Relaxed structures: RbReCl6

Biaxial strain was applied to RbReCl6 in the (10-10) plane. Positive strain is tensile. Indices refer to the conventional cell of the ordered crystal (R-3). The atoms and the rest of the lattice relaxed, so that the only stress is the imposed one.

RbReCl6 (R-3), -1% biaxial strain in the (10-10) plane, spin-polarized, relaxed in r2SCAN:
{"group": "P-1", "cell": {"a": 6.077, "b": 6.079, "c": 6.132, "alpha": 100.62, "beta": 100.59, "gamma": 99.17}, "sites": [["Cl", "2i", 0.1689, 0.5672, 0.2897], ["Cl", "2i", 0.2916, 0.1729, 0.563], ["Cl", "2i", 0.4352, 0.7127, 0.8286], ["Rb", "1a", 0, 0, 0], ["Re", "1h", 0.5, 0.5, 0.5]]}

RbReCl6 (R-3), -1% biaxial strain in the (10-10) plane, spin-polarized, relaxed in PBEsol:
{"group": "P-1", "cell": {"a": 6.019, "b": 6.021, "c": 6.07, "alpha": 100.86, "beta": 100.82, "gamma": 99.35}, "sites": [["Cl", "2i", 0.1648, 0.5656, 0.2915], ["Cl", "2i", 0.2931, 0.1692, 0.5618], ["Cl", "2i", 0.4372, 0.7117, 0.8327], ["Rb", "1a", 0, 0, 0], ["Re", "1h", 0.5, 0.5, 0.5]]}

RbReCl6 (R-3), -0.5% biaxial strain in the (10-10) plane, spin-polarized, relaxed in r2SCAN:
{"group": "P-1", "cell": {"a": 6.092, "b": 6.094, "c": 6.12, "alpha": 100.23, "beta": 100.19, "gamma": 99.5}, "sites": [["Cl", "2i", 0.1709, 0.5667, 0.29], ["Cl", "2i", 0.2909, 0.1729, 0.5647], ["Cl", "2i", 0.4344, 0.7112, 0.8278], ["Rb", "1a", 0, 0, 0], ["Re", "1h", 0.5, 0.5, 0.5]]}

RbReCl6 (R-3), -0.5% biaxial strain in the (10-10) plane, spin-polarized, relaxed in PBEsol:
{"group": "P-1", "cell": {"a": 6.033, "b": 6.035, "c": 6.059, "alpha": 100.45, "beta": 100.42, "gamma": 99.7}, "sites": [["Cl", "2i", 0.1668, 0.5651, 0.2917], ["Cl", "2i", 0.2926, 0.169, 0.5633], ["Cl", "2i", 0.4363, 0.7098, 0.832], ["Rb", "1a", 0, 0, 0], ["Re", "1h", 0.5, 0.5, 0.5]]}

RbReCl6 (R-3), +0.5% biaxial strain in the (10-10) plane, spin-polarized, relaxed in r2SCAN:
{"group": "P-1", "cell": {"a": 6.1, "b": 6.124, "c": 6.126, "alpha": 100.15, "beta": 99.47, "gamma": 99.43}, "sites": [["Cl", "2i", 0.1737, 0.2919, 0.5671], ["Cl", "2i", 0.2906, 0.566, 0.1749], ["Cl", "2i", 0.432, 0.8272, 0.7105], ["Rb", "1a", 0, 0, 0], ["Re", "1h", 0.5, 0.5, 0.5]]}

RbReCl6 (R-3), +0.5% biaxial strain in the (10-10) plane, spin-polarized, relaxed in PBEsol:
{"group": "P-1", "cell": {"a": 6.044, "b": 6.063, "c": 6.067, "alpha": 100.37, "beta": 99.71, "gamma": 99.65}, "sites": [["Cl", "2i", 0.1696, 0.2939, 0.5654], ["Cl", "2i", 0.2925, 0.5641, 0.1704], ["Cl", "2i", 0.4339, 0.8315, 0.7082], ["Rb", "1a", 0, 0, 0], ["Re", "1h", 0.5, 0.5, 0.5]]}

RbReCl6 (R-3), +1% biaxial strain in the (10-10) plane, spin-polarized, relaxed in r2SCAN:
{"group": "P-1", "cell": {"a": 6.095, "b": 6.14, "c": 6.145, "alpha": 100.44, "beta": 99.15, "gamma": 99.06}, "sites": [["Cl", "2i", 0.1746, 0.2935, 0.5676], ["Cl", "2i", 0.2911, 0.5657, 0.1766], ["Cl", "2i", 0.4306, 0.8272, 0.7109], ["Rb", "1a", 0, 0, 0], ["Re", "1h", 0.5, 0.5, 0.5]]}

RbReCl6 (R-3), +1% biaxial strain in the (10-10) plane, spin-polarized, relaxed in PBEsol:
{"group": "P-1", "cell": {"a": 6.038, "b": 6.075, "c": 6.085, "alpha": 100.72, "beta": 99.38, "gamma": 99.21}, "sites": [["Cl", "2i", 0.1707, 0.2956, 0.5662], ["Cl", "2i", 0.2927, 0.5635, 0.1723], ["Cl", "2i", 0.4323, 0.8318, 0.7088], ["Rb", "1a", 0, 0, 0], ["Re", "1h", 0.5, 0.5, 0.5]]}

RbReCl6 (R-3), +1% biaxial strain in the (10-10) plane, other dimensions held, spin-polarized, relaxed in r2SCAN:
{"group": "P-1", "cell": {"a": 6.123, "b": 6.159, "c": 6.159, "alpha": 100.09, "beta": 99.47, "gamma": 99.47}, "sites": [["Cl", "2i", 0.175, 0.2925, 0.5668], ["Cl", "2i", 0.2911, 0.5657, 0.1766], ["Cl", "2i", 0.4322, 0.8251, 0.7096], ["Rb", "1a", 0, 0, 0], ["Re", "1h", 0.5, 0.5, 0.5]]}

RbReCl6 (R-3), +1% biaxial strain in the (10-10) plane, other dimensions held, spin-polarized, relaxed in PBEsol:
{"group": "P-1", "cell": {"a": 6.062, "b": 6.098, "c": 6.098, "alpha": 100.31, "beta": 99.69, "gamma": 99.69}, "sites": [["Cl", "2i", 0.1707, 0.2944, 0.5652], ["Cl", "2i", 0.2928, 0.5638, 0.1722], ["Cl", "2i", 0.434, 0.8294, 0.7075], ["Rb", "1a", 0, 0, 0], ["Re", "1h", 0.5, 0.5, 0.5]]}
